Relaxed surfaces of SiN2 (Pa-3)

Miller indices refer to the conventional cell with roughly a = 4.4 Å. A slab's termination, or an adsorbate's site, needn't be the most stable one. Unless it was free, the lattice is the bulk crystal's, which may come from another functional.

A (100) slab (24 N and 12 Si atoms), relaxed in r2SCAN+rVV10:
36
Lattice="4.4353 0 0 0 4.4353 0 0 0 25.658" pbc="T T F"
N 1.743 0.51 6.843
N 0.474 2.728 6.843
Si 2.124 2.18 7.336
Si 0.094 4.397 7.336
N 3.995 1.79 7.569
N 2.658 4.008 7.569
N 1.792 1.787 9.094
N 0.426 4.004 9.094
Si 4.423 2.205 9.485
Si 2.23 4.422 9.485
N 4.01 0.421 9.93
N 2.643 2.638 9.93
N 1.795 0.417 11.291
N 0.422 2.635 11.291
Si 2.216 2.211 11.723
Si 0.002 4.428 11.723
N 4.01 1.786 12.145
N 2.643 4.004 12.145
N 1.792 1.786 13.513
N 0.425 4.004 13.513
Si 4.434 2.211 13.935
Si 2.219 4.428 13.935
N 4.013 0.417 14.367
N 2.64 2.635 14.367
N 1.793 0.421 15.728
N 0.425 2.638 15.728
Si 2.206 2.205 16.173
Si 0.012 4.422 16.173
N 4.01 1.787 16.564
N 2.643 4.004 16.564
N 1.777 1.79 18.089
N 0.44 4.008 18.089
Si 4.342 2.18 18.322
Si 2.311 4.397 18.322
N 3.961 0.51 18.815
N 2.692 2.728 18.815

A (100) slab (40 N and 20 Si atoms), relaxed in r2SCAN+rVV10 with the first 24 atoms held:
60
Lattice="4.4353 0 0 0 4.4353 0 0 0 34.5286" pbc="T T F"
N 1.793 1.793 13.513
N 0.425 4.01 13.513
Si 2.218 0 13.938
Si 0 2.218 13.938
N 4.01 0.425 14.363
N 2.643 2.643 14.363
N 1.793 0.425 15.731
N 0.425 2.643 15.731
Si 0 0 16.155
Si 2.218 2.218 16.155
N 4.01 1.793 16.58
N 2.643 4.01 16.58
N 1.793 1.793 17.948
N 0.425 4.01 17.948
Si 2.218 0 18.373
Si 0 2.218 18.373
N 4.01 0.425 18.798
N 2.643 2.643 18.798
N 1.793 0.425 20.166
N 0.425 2.643 20.166
Si 0 0 20.591
Si 2.218 2.218 20.591
N 4.01 1.793 21.016
N 2.643 4.01 21.016
N 1.743 0.518 6.843
N 0.475 2.736 6.843
Si 2.124 2.187 7.337
Si 0.094 4.404 7.337
N 3.995 1.797 7.569
N 2.658 4.015 7.569
N 1.792 1.794 9.094
N 0.426 4.012 9.094
Si 4.423 2.212 9.485
Si 2.23 4.43 9.485
N 4.01 0.429 9.93
N 2.643 2.646 9.93
N 1.795 0.425 11.29
N 0.422 2.643 11.29
Si 0.001 0.001 11.723
Si 2.216 2.219 11.723
N 4.011 1.794 12.145
N 2.642 4.012 12.145
N 1.793 1.794 22.384
N 0.424 4.012 22.384
Si 2.219 0.001 22.806
Si 4.434 2.219 22.806
N 4.013 0.425 23.238
N 2.64 2.643 23.238
N 1.793 0.429 24.599
N 0.425 2.646 24.599
Si 2.206 2.212 25.044
Si 0.012 4.43 25.044
N 4.01 1.794 25.434
N 2.643 4.012 25.434
N 1.777 1.797 26.959
N 0.44 4.015 26.959
Si 4.342 2.187 27.192
Si 2.311 4.404 27.192
N 3.961 0.518 27.686
N 2.692 2.736 27.686

A (311) slab (64 N and 32 Si atoms), relaxed in r2SCAN+rVV10:
96
Lattice="6.2724 0 0 3.1362 10.4017 0 0 0 24.1621" pbc="T T F"
N 7.67 5.705 6.829
N 4.503 4.916 7.095
N 0.268 0.526 7.16
N 3.228 0.427 7.281
Si 2.762 4.782 7.32
N 3.106 8.79 7.305
Si 6.297 4.849 7.501
Si 4.85 9.894 7.46
Si 7.894 9.97 7.539
N 2.242 3.142 7.595
N 5.596 8.273 7.646
N 4.769 2.557 7.939
N 7.246 3.428 8.308
N 4.839 3.931 8.255
N 3.121 7.931 8.349
N 6.891 8.548 8.336
Si 3.178 1.874 8.474
Si 6.264 1.815 8.597
Si 7.794 6.969 8.648
N 6.227 6.03 8.843
Si 4.77 7.14 8.773
N 2.554 5.485 9.023
N 5.274 0.245 9.109
N 4.704 10.112 9.304
N 1.568 1.178 9.468
N 4.078 0.625 9.823
N 3.753 5.858 9.764
N 3.127 3.198 10.085
Si 1.569 4.209 10.061
Si 4.688 4.221 10.088
N 6.259 5.291 10.092
Si 6.285 9.448 10.08
Si 3.139 9.525 10.174
N 5.674 2.639 10.354
N 5.305 7.865 10.363
N 7.852 7.299 10.58
N 7.851 8.743 10.849
N 6.869 3.003 11.127
N 4.092 8.222 11.107
Si 1.584 1.432 11.372
Si 4.683 1.428 11.383
N 3.127 2.48 11.375
Si 3.128 6.615 11.4
Si 6.287 6.607 11.428
N 6.274 0.377 11.454
N 2.163 5.015 11.688
N 5.671 10.216 11.698
N 4.702 4.474 11.96
N 4.707 5.928 12.202
N 3.737 0.186 12.464
N 7.246 5.386 12.475
Si 3.122 3.795 12.734
N 3.135 10.024 12.708
Si 6.28 3.787 12.762
N 6.281 7.922 12.787
Si 4.726 8.974 12.779
Si 7.825 8.969 12.79
N 2.539 7.399 13.035
N 5.317 2.18 13.055
N 1.558 1.659 13.313
N 1.557 3.102 13.582
N 4.104 2.537 13.799
N 3.735 7.762 13.808
Si 6.269 0.877 13.988
Si 3.123 0.953 14.082
N 3.15 5.111 14.07
Si 4.721 6.18 14.074
Si 7.839 6.193 14.101
N 6.282 7.204 14.077
N 5.331 9.777 14.339
N 5.656 4.544 14.398
N 7.84 9.224 14.694
N 4.704 0.29 14.858
N 6.855 4.917 15.139
N 4.135 10.156 15.053
N 3.181 4.372 15.319
Si 4.638 3.262 15.389
Si 1.615 3.433 15.514
Si 3.144 8.587 15.565
Si 6.231 8.528 15.688
N 2.518 1.853 15.826
N 6.288 2.47 15.813
N 4.57 6.47 15.907
N 2.162 6.974 15.854
N 4.64 7.844 16.223
N 3.813 2.129 16.517
Si 1.515 0.432 16.623
N 7.166 7.259 16.567
Si 4.558 0.507 16.702
Si 3.111 5.552 16.662
Si 6.647 5.62 16.842
N 6.303 1.612 16.857
N 6.181 9.975 16.881
N 9.14 9.875 17.003
N 4.906 5.485 17.067
N 1.739 4.697 17.333

A (301) slab (64 N and 32 Si atoms), relaxed in r2SCAN+rVV10:
96
Lattice="4.4353 0 0 0 14.0256 0 0 0 24.7767" pbc="T T F"
N 0.263 4.074 6.847
N 1.683 13.193 6.844
N 0.508 7.33 7.224
N 2.696 12.221 7.289
Si 4.409 12.761 7.297
Si 4.353 5.676 7.363
N 0.452 1.352 7.516
N 2.673 5.938 7.654
Si 2.061 0.692 7.783
Si 2.148 7.647 7.9
N 3.956 0.308 7.968
N 1.738 9.426 7.97
N 2.65 2.432 8.191
Si 0.002 2.936 8.172
N 4.004 8.034 8.189
N 1.737 3.396 8.321
Si 0.085 9.73 8.583
N 0.425 11.623 8.631
N 2.653 10.059 8.968
Si 2.241 4.976 9.141
N 0.44 5.471 9.073
Si 2.256 11.897 9.095
N 1.763 13.791 9.358
N 3.996 4.37 9.5
N 1.795 7.543 9.704
N 4.007 12.19 9.723
Si 4.405 0.07 9.899
Si 4.431 7.006 9.972
N 0.396 1.84 10.094
N 2.645 6.477 10.242
N 2.606 0.319 10.426
N 0.428 9.651 10.369
Si 2.232 9.122 10.616
Si 2.126 2.114 10.763
N 1.783 3.922 10.811
N 4.011 8.58 10.9
N 1.784 11.765 11.009
N 3.971 2.37 11.175
Si 4.414 4.197 11.323
Si 4.428 11.22 11.302
N 0.417 6.035 11.524
N 2.635 10.699 11.575
N 0.388 13.88 11.746
N 2.63 4.457 11.89
Si 2.214 6.306 12.04
Si 2.17 13.32 12.006
N 1.79 8.155 12.183
N 3.973 12.797 12.249
N 1.755 1.93 12.528
N 4.008 6.572 12.594
Si 4.432 8.421 12.737
Si 4.388 1.407 12.77
N 0.412 10.27 12.887
N 2.606 0.847 13.031
N 0.418 4.028 13.201
N 2.635 8.692 13.252
Si 2.211 3.507 13.475
Si 2.196 10.53 13.454
N 1.753 12.357 13.602
N 4.002 2.962 13.767
N 1.794 6.147 13.877
N 4.001 10.805 13.966
Si 4.343 12.613 14.014
Si 0.014 5.604 14.16
N 0.388 0.383 14.35
N 2.645 5.076 14.408
N 0.427 8.25 14.534
N 2.614 12.887 14.683
Si 2.213 7.721 14.804
Si 2.188 0.631 14.878
N 1.789 2.537 15.054
N 4.013 7.184 15.073
N 1.779 10.357 15.276
N 3.98 0.936 15.419
Si 0.024 9.751 15.636
Si 0.038 2.83 15.682
N 2.658 9.256 15.704
N 0.436 4.668 15.809
N 2.642 3.104 16.146
Si 2.303 4.997 16.194
N 3.954 11.331 16.456
N 1.786 6.693 16.588
Si 2.219 11.791 16.605
N 0.433 12.294 16.585
N 1.739 0.393 16.808
N 3.956 5.3 16.807
Si 4.365 7.08 16.877
Si 4.279 0.009 16.994
N 0.455 8.789 17.123
N 2.67 13.375 17.261
Si 2.136 9.051 17.414
Si 2.191 1.966 17.48
N 0.478 2.506 17.488
N 2.725 7.397 17.552
N 3.901 1.534 17.933
N 2.48 10.653 17.929

A (201) slab (48 N and 24 Si atoms), relaxed in r2SCAN+rVV10:
72
Lattice="4.4353 0 0 0 9.9176 0 0 0 25.4728" pbc="T T F"
N 0.477 9.326 6.892
N 0.495 6.51 7.065
N 3.893 5.536 7.407
Si 2.177 6.046 7.412
Si 4.411 0.982 7.557
N 0.53 2.663 7.66
N 2.705 1.197 7.823
N 2.64 7.653 7.958
Si 0.011 8.006 8.053
N 1.685 8.652 8.121
Si 2.189 2.828 8.336
N 1.766 4.734 8.622
N 4.021 3.174 8.753
Si 4.375 4.972 9.113
Si 2.231 0.074 9.225
N 0.431 0.585 9.218
N 3.983 9.355 9.474
N 0.376 6.769 9.62
N 2.6 5.167 9.781
N 1.778 2.556 10.094
Si 4.403 2.002 10.287
Si 2.132 6.937 10.335
N 2.625 1.422 10.487
N 1.767 8.727 10.677
N 3.962 7.128 10.785
N 0.389 4.55 11.018
Si 2.174 3.975 11.238
Si 4.395 8.927 11.229
N 3.975 3.416 11.42
N 0.39 0.802 11.693
N 2.606 9.102 11.827
N 1.744 6.52 12.067
Si 4.387 5.932 12.212
Si 2.181 0.986 12.251
N 2.599 5.381 12.428
N 1.757 2.791 12.647
N 3.974 1.176 12.826
N 0.382 8.504 13.044
Si 4.399 2.981 13.222
Si 2.17 7.953 13.261
N 3.961 7.365 13.406
N 0.388 4.782 13.646
N 2.607 3.165 13.779
N 1.757 0.551 14.052
Si 2.177 4.957 14.244
Si 4.392 9.91 14.234
N 2.606 9.335 14.455
N 1.744 6.756 14.688
N 3.985 5.157 14.795
N 0.407 2.545 14.986
Si 4.349 6.947 15.137
Si 2.186 1.965 15.186
N 3.996 1.411 15.379
N 0.382 8.717 15.692
N 2.594 7.115 15.852
N 1.765 4.529 15.998
Si 0.013 3.893 16.248
N 2.649 3.382 16.255
Si 2.157 8.913 16.36
N 1.803 0.793 16.72
N 3.984 9.151 16.85
Si 4.407 1.139 17.137
N 3.902 5.232 17.351
Si 2.229 5.879 17.42
N 0.422 6.232 17.515
N 0.487 2.77 17.65
N 2.747 1.304 17.813
Si 2.193 2.985 17.916
Si 4.395 7.839 18.061
N 1.676 8.348 18.066
N 2.713 7.375 18.408
N 2.695 4.558 18.581

A (310) slab (64 N and 32 Si atoms), relaxed in r2SCAN+rVV10:
96
Lattice="4.4353 0 0 0 14.0256 0 0 0 24.7767" pbc="T T F"
N 0.773 2.29 6.66
N 2.567 0.727 6.806
Si 4.202 1.04 7.138
Si 4.305 8.28 7.213
N 1.897 1.923 7.273
N 0.431 13.48 7.254
N 3.935 5.695 7.58
N 2.634 8.021 7.637
Si 2.279 6.268 7.947
Si 2.079 13.349 7.902
N 1.739 4.564 8.017
N 0.439 6.753 8.014
N 2.669 10.656 8.249
N 3.932 12.964 8.295
Si 0.06 4.313 8.541
N 0.398 9.375 8.645
Si 4.311 11.183 8.652
N 1.725 11.704 8.699
N 3.977 1.54 8.935
N 2.656 3.933 8.994
Si 2.218 9.093 9.078
Si 2.216 2.16 9.178
N 1.749 0.267 9.403
N 0.415 2.628 9.423
N 2.642 6.469 9.726
N 3.997 8.839 9.766
Si 4.434 7.01 9.939
Si 4.389 14.021 9.95
N 0.419 5.174 10.133
N 1.778 7.555 10.202
N 3.976 11.387 10.401
N 2.605 13.749 10.466
Si 2.218 4.899 10.638
Si 2.167 11.898 10.641
N 1.759 10.085 10.78
N 0.391 12.463 10.913
N 2.628 2.27 11.043
N 4.001 4.632 11.195
Si 4.421 2.806 11.323
Si 4.417 9.802 11.341
N 0.4 0.97 11.485
N 1.777 3.337 11.595
N 3.991 7.175 11.774
N 2.615 9.553 11.859
Si 2.199 0.705 12.03
Si 2.194 7.721 12.018
N 1.772 5.873 12.211
N 0.398 8.249 12.316
N 2.616 12.088 12.461
N 3.99 0.439 12.565
Si 4.417 5.607 12.746
Si 4.412 12.617 12.759
N 0.398 10.785 12.918
N 1.774 13.162 13.003
N 3.995 2.975 13.182
N 2.618 5.342 13.291
Si 2.199 10.535 13.436
Si 2.203 3.506 13.454
N 1.784 1.68 13.582
N 0.41 4.042 13.734
N 2.609 7.875 13.864
N 3.976 10.252 13.997
Si 0 1.412 14.139
Si 4.385 8.439 14.136
N 0.387 6.588 14.31
N 1.758 8.95 14.375
N 2.637 1.137 14.644
N 3.996 12.782 14.574
Si 2.172 6.316 14.827
Si 2.216 13.327 14.838
N 1.779 11.498 15.011
N 0.424 13.868 15.051
N 2.633 3.684 15.354
N 3.967 6.044 15.374
Si 4.434 4.152 15.599
Si 0.001 11.245 15.699
N 0.438 2.379 15.783
N 1.759 4.772 15.842
N 3.942 8.633 16.078
Si 2.093 9.154 16.125
N 2.616 10.962 16.132
Si 2.277 1.999 16.236
N 1.714 7.373 16.481
N 0.452 9.681 16.528
Si 0.062 0.044 16.83
N 3.956 1.747 16.76
N 2.657 13.584 16.763
Si 4.296 6.988 16.875
N 0.417 12.316 17.14
N 1.718 0.617 17.197
N 4.115 4.388 17.503
N 2.649 6.857 17.523
Si 1.985 5.272 17.639
Si 2.088 12.057 17.564
N 0.349 5.584 17.971
N 2.99 4.021 18.117
